Relaxed structures from a DFT study of N on Si's site at the Frank partial of interstitial type in Si (Fd-3m)

They can include metastable forms and reference structures, such as a clean host or a free molecule. Learned potentials proposed many of the starting structures, and made any amorphous part.

The defect in the dipole's cell (NSi623, net moment 1 μB), relaxed in r2SCAN:
624
Lattice="20.0514 -20.3168 -0.0005 20.2121 20.3168 -0.0013 0 0 15.3992" pbc="T T T"
Si 25.36 -12.393 0.021
Si 18.65 -9.758 0.025
Si 14.117 -9.174 0.016
Si 20.898 -9.01 0.041
Si 14.134 -6.78 0.049
Si 30.081 3.982 0.045
Si 30.049 6.432 0.021
Si 25.572 6.776 0.04
Si 18.795 9.025 0.036
Si 25.584 9.169 0.004
Si 21.045 9.771 0.016
Si 14.325 12.42 0.021
Si 25.373 -10.05 0.054
Si 27.657 -9.519 0.095
Si 27.651 -7.137 0.104
Si 20.923 -6.659 0.076
Si 29.913 -6.551 0.109
Si 23.202 -5.971 0.09
Si 16.368 -5.901 0.069
Si 29.93 -4.154 0.138
Si 23.248 -3.595 0.125
Si 16.383 -3.52 0.116
Si 25.534 -2.889 0.14
Si 11.799 -2.816 0.123
Si 18.662 -2.738 0.121
Si 21.045 2.75 0.118
Si 27.931 2.792 0.092
Si 23.327 3.526 0.107
Si 16.454 3.607 0.134
Si 23.335 5.907 0.061
Si 16.495 5.984 0.094
Si 9.778 6.562 0.128
Si 18.774 6.673 0.073
Si 12.042 7.147 0.113
Si 12.036 9.53 0.093
Si 14.317 10.072 0.056
Si 25.544 -0.468 0.228
Si 18.717 -0.365 0.183
Si 20.996 0.377 0.176
Si 14.167 2.896 0.163
Si 9.759 4.165 0.176
Si 27.827 0.301 0.299
Si 14.176 0.473 0.276
Si 11.915 -0.297 0.427
Si 8.296 -1.343 1.477
Si 6.008 -1.14 1.605
Si 33.641 -1.016 1.685
Si 5.949 1.122 1.663
Si 3.838 1.954 1.748
Si 37.802 1.988 1.749
Si 22.079 18.349 1.739
Si 19.737 -19.143 1.758
Si 6.384 -4.776 1.844
Si 8.501 -3.64 1.843
Si 35.765 -1.877 1.761
Si 33.506 1.258 1.761
Si 22.124 16.007 1.839
Si 19.932 19.163 1.76
Si 24.12 -16.063 1.877
Si 17.567 -15.988 1.857
Si 19.763 -15.199 1.868
Si 26.444 -13.253 1.945
Si 13.088 -13.225 1.899
Si 19.761 -12.866 1.907
Si 15.269 -12.239 1.909
Si 21.997 -12.137 1.924
Si 15.275 -9.88 1.937
Si 10.811 -9.584 1.901
Si 10.856 -7.203 1.894
Si 33.304 -4.696 1.904
Si 35.593 -4.193 1.874
Si 6.364 4.738 1.901
Si 33.335 4.763 1.886
Si 28.858 7.181 1.893
Si 22.195 9.029 1.944
Si 28.896 9.566 1.894
Si 24.425 9.882 1.924
Si 17.698 12.165 1.918
Si 24.43 12.24 1.888
Si 19.934 12.887 1.897
Si 26.615 13.213 1.87
Si 13.24 13.288 1.946
Si 19.928 15.219 1.855
Si 28.741 -10.437 2.023
Si 22.021 -9.799 1.961
Si 24.298 -9.167 1.981
Si 17.503 -9.019 1.953
Si 30.994 -7.483 2.022
Si 24.327 -6.798 2.01
Si 17.52 -6.657 1.99
Si 26.612 -6.167 2.029
Si 12.977 -6.036 1.976
Si 19.783 -5.881 2.004
Si 12.967 -3.598 2.037
Si 19.817 -3.516 2.041
Si 15.228 -2.737 2.048
Si 24.492 2.742 2.034
Si 31.35 3.38 1.967
Si 19.889 3.53 2.039
Si 26.761 3.586 2.014
Si 19.918 5.895 2
Si 26.733 6.026 1.962
Si 13.108 6.21 2.041
Si 22.182 6.667 1.981
Si 15.387 6.833 2.015
Si 8.696 7.499 2.038
Si 15.406 9.199 1.98
Si 17.681 9.827 1.957
Si 10.954 10.452 2.02
Si 26.673 -3.744 2.053
Si 28.963 -3.056 2.081
Si 22.107 -2.787 2.052
Si 22.149 -0.41 2.103
Si 24.426 0.345 2.14
Si 17.575 0.423 2.115
N 31.823 1.671 2.114
Si 17.599 2.8 2.06
Si 10.793 3.156 2.135
Si 13.072 3.802 2.079
Si 15.307 -0.34 2.173
Si 29.007 -0.547 2.259
Si 10.874 0.717 2.427
Si 31.021 0.468 3.164
Si 8.822 -0.072 3.339
Si 5.029 -1.931 3.552
Si 32.453 -1.459 3.611
Si 7.148 1.592 3.584
Si 34.731 1.957 3.597
Si 20.75 -18.341 3.693
Si 2.873 -1.161 3.655
Si 36.835 -1.131 3.675
Si 2.836 1.153 3.672
Si 36.863 1.177 3.689
Si 18.918 18.354 3.684
Si 20.836 -15.999 3.788
Si 23.053 -15.262 3.805
Si 16.496 -15.212 3.797
Si 16.447 -12.895 3.828
Si 23.084 -12.947 3.846
Si 18.657 -12.09 3.838
Si 11.957 -10.237 3.828
Si 9.706 -6.548 3.808
Si 5.179 -4.222 3.759
Si 9.725 -4.156 3.791
Si 32.221 -3.783 3.808
Si 7.446 3.878 3.823
Si 30.027 4.113 3.8
Si 34.552 4.244 3.798
Si 30.012 6.516 3.796
Si 32.128 7.715 3.814
Si 25.584 9.169 3.85
Si 27.747 10.232 3.818
Si 21.047 12.113 3.825
Si 27.787 12.6 3.798
Si 23.261 12.917 3.809
Si 16.605 12.98 3.834
Si 23.222 15.239 3.769
Si 16.628 15.298 3.791
Si 18.853 16.014 3.777
Si 25.362 -12.389 3.87
Si 25.378 -10.044 3.903
Si 18.658 -9.751 3.874
Si 27.661 -9.51 3.942
Si 14.118 -9.167 3.863
Si 20.906 -9.002 3.889
Si 14.134 -6.774 3.897
Si 20.931 -6.652 3.923
Si 23.211 -5.962 3.938
Si 16.369 -5.898 3.918
Si 23.335 5.908 3.908
Si 16.495 5.984 3.943
Si 18.775 6.673 3.922
Si 25.573 6.775 3.883
Si 18.796 9.025 3.884
Si 12.036 9.531 3.942
Si 21.046 9.771 3.865
Si 14.319 10.068 3.902
Si 14.328 12.414 3.863
Si 27.658 -7.125 3.951
Si 29.917 -6.533 3.954
Si 29.926 -4.129 3.982
Si 23.26 -3.587 3.969
Si 16.384 -3.518 3.965
Si 25.552 -2.879 3.987
Si 11.798 -2.815 3.971
Si 18.663 -2.737 3.97
Si 18.721 -0.364 4.029
Si 21.001 0.378 4.019
Si 21.047 2.751 3.965
Si 27.927 2.827 3.962
Si 14.167 2.895 4.012
Si 23.328 3.527 3.951
Si 16.454 3.607 3.982
Si 9.758 4.164 4.026
Si 9.778 6.562 3.978
Si 12.041 7.147 3.962
Si 25.593 -0.464 4.075
Si 14.174 0.473 4.125
Si 27.875 0.319 4.17
Si 11.913 -0.297 4.276
Si 8.294 -1.343 5.328
Si 31.428 1.421 5.339
Si 6.005 -1.142 5.457
Si 33.73 -1.075 5.516
Si 5.945 1.121 5.514
Si 33.714 1.187 5.487
Si 19.761 -19.146 5.627
Si 35.833 -1.927 5.598
Si 3.835 1.954 5.601
Si 37.836 1.99 5.629
Si 22.078 18.347 5.59
Si 19.929 19.159 5.61
Si 24.12 -16.063 5.727
Si 17.58 -15.986 5.714
Si 19.771 -15.198 5.722
Si 13.094 -13.192 5.737
Si 10.81 -9.58 5.75
Si 10.855 -7.2 5.743
Si 6.384 -4.776 5.693
Si 33.318 -4.691 5.725
Si 35.618 -4.228 5.72
Si 8.501 -3.639 5.693
Si 31.213 3.694 5.749
Si 33.332 4.806 5.72
Si 28.858 7.185 5.733
Si 28.896 9.57 5.74
Si 24.43 12.24 5.737
Si 19.936 12.886 5.747
Si 26.615 13.213 5.719
Si 19.93 15.217 5.707
Si 22.127 16.005 5.689
Si 26.445 -13.251 5.794
Si 19.764 -12.867 5.759
Si 15.275 -12.22 5.754
Si 21.997 -12.14 5.775
Si 15.279 -9.866 5.785
Si 22.016 -9.805 5.811
Si 24.291 -9.178 5.83
Si 17.508 -9.012 5.801
Si 17.523 -6.651 5.838
Si 12.976 -6.034 5.825
Si 6.364 4.738 5.751
Si 19.918 5.895 5.849
Si 26.728 6.041 5.815
Si 22.182 6.667 5.829
Si 22.195 9.03 5.792
Si 15.407 9.198 5.828
Si 17.682 9.829 5.805
Si 24.426 9.882 5.772
Si 17.698 12.167 5.763
Si 13.244 13.291 5.778
Si 28.742 -10.434 5.87
Si 30.997 -7.476 5.866
Si 24.312 -6.814 5.86
Si 26.591 -6.195 5.881
Si 19.787 -5.877 5.851
Si 26.629 -3.788 5.909
Si 12.966 -3.597 5.886
Si 19.821 -3.513 5.888
Si 28.904 -3.138 5.949
Si 22.112 -2.783 5.897
Si 15.227 -2.736 5.897
Si 22.156 -0.407 5.942
Si 24.484 2.748 5.883
Si 17.6 2.801 5.908
Si 19.889 3.531 5.886
Si 26.742 3.608 5.869
Si 13.072 3.801 5.928
Si 13.108 6.21 5.89
Si 15.388 6.833 5.865
Si 8.696 7.501 5.886
Si 10.955 10.457 5.867
Si 15.307 -0.34 6.021
Si 17.574 0.423 5.961
Si 24.436 0.351 5.975
Si 10.793 3.155 5.985
Si 28.843 -0.696 6.204
Si 10.872 0.716 6.278
Si 30.875 0.09 7.148
Si 8.819 -0.072 7.191
Si 5.028 -1.936 7.405
Si 32.539 -1.569 7.435
Si 7.142 1.591 7.437
Si 34.666 1.959 7.444
Si 2.872 -1.164 7.508
Si 36.833 -1.135 7.529
Si 2.846 1.15 7.532
Si 36.813 1.178 7.532
Si 18.918 18.358 7.542
Si 20.762 -18.344 7.56
Si 20.84 -16.001 7.642
Si 16.48 -15.218 7.64
Si 5.183 -4.227 7.612
Si 9.725 -4.155 7.642
Si 34.525 4.247 7.637
Si 27.786 12.6 7.648
Si 23.224 15.237 7.62
Si 16.635 15.282 7.647
Si 18.853 16.015 7.628
Si 23.055 -15.264 7.657
Si 16.439 -12.898 7.675
Si 23.083 -12.95 7.697
Si 25.361 -12.392 7.72
Si 18.651 -12.094 7.687
Si 11.957 -10.23 7.678
Si 18.653 -9.754 7.724
Si 14.118 -9.162 7.712
Si 20.901 -9.007 7.739
Si 14.134 -6.771 7.747
Si 9.706 -6.546 7.659
Si 32.245 -3.857 7.659
Si 7.445 3.877 7.673
Si 29.966 4.184 7.673
Si 29.989 6.566 7.671
Si 25.569 6.783 7.736
Si 32.126 7.724 7.662
Si 18.797 9.026 7.733
Si 25.582 9.174 7.702
Si 21.048 9.77 7.716
Si 14.318 10.07 7.748
Si 27.747 10.233 7.668
Si 21.048 12.111 7.676
Si 14.328 12.418 7.706
Si 23.263 12.915 7.66
Si 16.609 12.968 7.688
Si 25.375 -10.048 7.753
Si 27.659 -9.518 7.793
Si 27.654 -7.136 7.802
Si 20.924 -6.656 7.774
Si 29.916 -6.551 7.808
Si 23.203 -5.969 7.788
Si 16.369 -5.897 7.767
Si 29.934 -4.154 7.84
Si 23.246 -3.593 7.822
Si 16.384 -3.517 7.814
Si 25.531 -2.885 7.841
Si 11.798 -2.815 7.822
Si 18.663 -2.736 7.817
Si 21.042 2.752 7.814
Si 27.902 2.83 7.807
Si 23.322 3.529 7.801
Si 16.455 3.607 7.832
Si 23.333 5.91 7.758
Si 16.496 5.984 7.792
Si 9.777 6.561 7.826
Si 18.776 6.674 7.771
Si 12.041 7.146 7.81
Si 12.036 9.529 7.788
Si 25.532 -0.463 7.941
Si 18.719 -0.364 7.874
Si 20.997 0.379 7.86
Si 14.168 2.896 7.862
Si 9.758 4.163 7.875
Si 14.176 0.473 7.974
Si 11.915 -0.297 8.125
Si 27.794 0.309 8.059
Si 31.38 1.359 9.147
Si 8.292 -1.346 9.179
Si 6.004 -1.142 9.308
Si 33.665 1.157 9.329
Si 33.723 -1.104 9.378
Si 5.943 1.12 9.372
Si 22.074 18.348 9.444
Si 19.735 -19.147 9.477
Si 6.386 -4.784 9.549
Si 8.502 -3.643 9.546
Si 35.831 -1.937 9.454
Si 3.831 1.951 9.464
Si 37.8 1.983 9.475
Si 22.126 16.006 9.539
Si 19.925 19.159 9.468
Si 24.12 -16.066 9.579
Si 17.566 -15.992 9.559
Si 19.761 -15.204 9.57
Si 26.443 -13.255 9.644
Si 13.084 -13.203 9.584
Si 19.757 -12.872 9.608
Si 15.267 -12.228 9.602
Si 21.991 -12.146 9.624
Si 15.274 -9.872 9.634
Si 10.809 -9.576 9.602
Si 10.855 -7.198 9.595
Si 33.321 -4.723 9.589
Si 35.617 -4.239 9.571
Si 31.196 3.648 9.56
Si 6.364 4.735 9.601
Si 33.31 4.79 9.563
Si 28.84 7.212 9.605
Si 22.197 9.03 9.645
Si 28.888 9.587 9.602
Si 24.428 9.883 9.628
Si 17.7 12.161 9.617
Si 24.431 12.24 9.591
Si 19.935 12.886 9.598
Si 26.621 13.203 9.577
Si 13.246 13.267 9.635
Si 19.931 15.217 9.557
Si 28.739 -10.443 9.72
Si 22.01 -9.81 9.661
Si 24.285 -9.185 9.68
Si 17.502 -9.017 9.651
Si 30.997 -7.496 9.716
Si 24.304 -6.822 9.71
Si 17.517 -6.656 9.688
Si 26.584 -6.206 9.729
Si 12.977 -6.033 9.676
Si 19.779 -5.882 9.701
Si 12.968 -3.596 9.737
Si 19.811 -3.518 9.738
Si 22.097 -2.789 9.748
Si 15.229 -2.736 9.747
Si 24.47 2.746 9.735
Si 19.889 3.532 9.738
Si 26.731 3.605 9.722
Si 19.919 5.897 9.701
Si 26.721 6.043 9.668
Si 13.108 6.21 9.739
Si 22.185 6.668 9.683
Si 15.388 6.833 9.713
Si 8.694 7.495 9.736
Si 15.407 9.199 9.676
Si 17.683 9.825 9.656
Si 10.954 10.443 9.716
Si 26.618 -3.8 9.755
Si 28.895 -3.158 9.794
Si 22.119 -0.412 9.796
Si 24.38 0.348 9.831
Si 17.578 0.424 9.811
Si 17.6 2.802 9.759
Si 10.794 3.155 9.835
Si 13.072 3.802 9.778
Si 15.309 -0.339 9.87
Si 28.816 -0.719 10.05
Si 10.877 0.715 10.126
Si 8.826 -0.074 11.038
Si 30.842 0.085 11.004
Si 5.024 -1.932 11.255
Si 32.509 -1.576 11.29
Si 7.155 1.592 11.284
Si 34.612 1.941 11.295
Si 20.725 -18.347 11.419
Si 2.867 -1.162 11.362
Si 36.816 -1.137 11.387
Si 2.818 1.152 11.388
Si 36.771 1.176 11.384
Si 18.905 18.359 11.398
Si 20.831 -16.005 11.49
Si 23.049 -15.268 11.506
Si 16.468 -15.227 11.486
Si 23.077 -12.954 11.547
Si 16.431 -12.906 11.523
Si 18.643 -12.101 11.536
Si 11.956 -10.234 11.528
Si 9.708 -6.552 11.514
Si 5.178 -4.223 11.461
Si 9.727 -4.159 11.494
Si 32.233 -3.867 11.51
Si 7.447 3.878 11.523
Si 29.97 4.155 11.505
Si 34.511 4.234 11.478
Si 29.996 6.544 11.514
Si 32.124 7.72 11.51
Si 27.756 10.217 11.544
Si 21.046 12.113 11.528
Si 27.792 12.589 11.513
Si 23.26 12.917 11.512
Si 16.609 12.966 11.54
Si 23.219 15.24 11.472
Si 16.637 15.281 11.498
Si 18.853 16.016 11.478
Si 25.356 -12.398 11.57
Si 25.369 -10.056 11.603
Si 18.647 -9.76 11.573
Si 27.653 -9.527 11.641
Si 14.116 -9.166 11.563
Si 20.895 -9.014 11.589
Si 14.134 -6.774 11.598
Si 20.917 -6.663 11.623
Si 23.194 -5.979 11.637
Si 16.368 -5.899 11.618
Si 23.336 5.91 11.614
Si 16.495 5.986 11.643
Si 18.775 6.674 11.623
Si 25.574 6.779 11.596
Si 18.795 9.027 11.587
Si 25.585 9.17 11.558
Si 12.037 9.528 11.641
Si 21.046 9.772 11.567
Si 14.32 10.062 11.601
Si 14.331 12.406 11.562
Si 27.646 -7.148 11.651
Si 29.911 -6.572 11.652
Si 29.922 -4.183 11.68
Si 23.233 -3.603 11.669
Si 16.383 -3.518 11.665
Si 25.516 -2.903 11.688
Si 11.799 -2.817 11.673
Si 18.661 -2.737 11.67
Si 18.713 -0.365 11.73
Si 20.989 0.378 11.722
Si 21.042 2.751 11.668
Si 27.895 2.813 11.652
Si 14.168 2.896 11.712
Si 23.322 3.529 11.658
Si 16.455 3.608 11.683
Si 9.76 4.164 11.726
Si 9.778 6.561 11.677
Si 12.042 7.145 11.662
Si 25.488 -0.479 11.776
Si 14.179 0.473 11.825
Si 27.732 0.284 11.872
Si 11.917 -0.297 11.976
Si 8.298 -1.344 13.026
Si 31.316 1.341 13.016
Si 6.01 -1.141 13.154
Si 33.684 -1.099 13.238
Si 5.952 1.121 13.212
Si 33.605 1.161 13.197
Si 19.687 -19.144 13.34
Si 35.802 -1.929 13.312
Si 3.842 1.953 13.299
Si 37.734 1.977 13.347
Si 22.067 18.351 13.296
Si 19.915 19.162 13.321
Si 24.12 -16.064 13.427
Si 17.557 -15.997 13.405
Si 19.753 -15.209 13.417
Si 13.081 -13.208 13.432
Si 10.857 -7.209 13.449
Si 6.384 -4.775 13.395
Si 33.325 -4.724 13.433
Si 35.616 -4.234 13.418
Si 8.502 -3.64 13.394
Si 31.196 3.634 13.405
Si 33.308 4.786 13.408
Si 24.429 12.241 13.44
Si 19.933 12.889 13.45
Si 26.614 13.215 13.423
Si 19.924 15.221 13.411
Si 22.12 16.009 13.391
Si 26.443 -13.253 13.494
Si 19.749 -12.878 13.458
Si 15.264 -12.232 13.452
Si 21.983 -12.153 13.474
Si 15.274 -9.875 13.484
Si 22.002 -9.82 13.511
Si 10.813 -9.593 13.459
Si 24.274 -9.199 13.53
Si 17.502 -9.018 13.502
Si 17.519 -6.657 13.539
Si 12.977 -6.038 13.527
Si 6.364 4.737 13.451
Si 26.736 6.029 13.522
Si 22.182 6.667 13.533
Si 28.887 7.135 13.493
Si 22.195 9.03 13.495
Si 15.406 9.2 13.532
Si 28.909 9.535 13.472
Si 17.681 9.829 13.51
Si 24.425 9.882 13.477
Si 17.696 12.168 13.473
Si 13.245 13.267 13.485
Si 28.739 -10.439 13.572
Si 30.995 -7.49 13.571
Si 24.287 -6.841 13.56
Si 26.561 -6.237 13.579
Si 19.781 -5.882 13.553
Si 26.58 -3.846 13.603
Si 12.967 -3.599 13.588
Si 19.814 -3.518 13.591
Si 28.844 -3.232 13.624
Si 22.103 -2.788 13.602
Si 15.228 -2.737 13.598
Si 24.481 2.743 13.587
Si 17.599 2.801 13.61
Si 19.888 3.531 13.59
Si 26.746 3.598 13.576
Si 13.073 3.802 13.628
Si 19.918 5.895 13.551
Si 13.109 6.21 13.591
Si 15.388 6.834 13.566
Si 8.695 7.497 13.587
Si 10.953 10.447 13.569
Si 22.129 -0.411 13.653
Si 15.307 -0.341 13.723
Si 24.396 0.348 13.692
Si 17.575 0.423 13.665
Si 10.794 3.156 13.685
Si 28.717 -0.826 13.787
Si 10.877 0.717 13.976
Si 30.699 -0.106 14.7
Si 8.825 -0.072 14.888
Si 5.031 -1.932 15.101
Si 7.151 1.593 15.132
Si 20.754 -18.343 15.241
Si 32.474 -1.578 15.156
Si 2.876 -1.161 15.205
Si 36.801 -1.125 15.238
Si 2.84 1.152 15.221
Si 34.495 1.956 15.192
Si 20.834 -16.001 15.337
Si 16.473 -15.225 15.334
Si 5.179 -4.221 15.31
Si 9.726 -4.156 15.342
Si 36.683 1.184 15.267
Si 34.512 4.251 15.328
Si 27.787 12.599 15.35
Si 23.221 15.24 15.319
Si 18.842 16.023 15.331
Si 18.894 18.367 15.25
Si 23.05 -15.264 15.355
Si 23.08 -12.95 15.395
Si 16.431 -12.905 15.374
Si 18.644 -12.098 15.387
Si 11.959 -10.254 15.384
Si 9.707 -6.548 15.359
Si 32.243 -3.873 15.353
Si 7.447 3.879 15.372
Si 32.133 7.69 15.374
Si 27.747 10.231 15.374
Si 21.046 12.112 15.376
Si 23.26 12.918 15.36
Si 16.603 12.98 15.396
Si 16.622 15.299 15.359
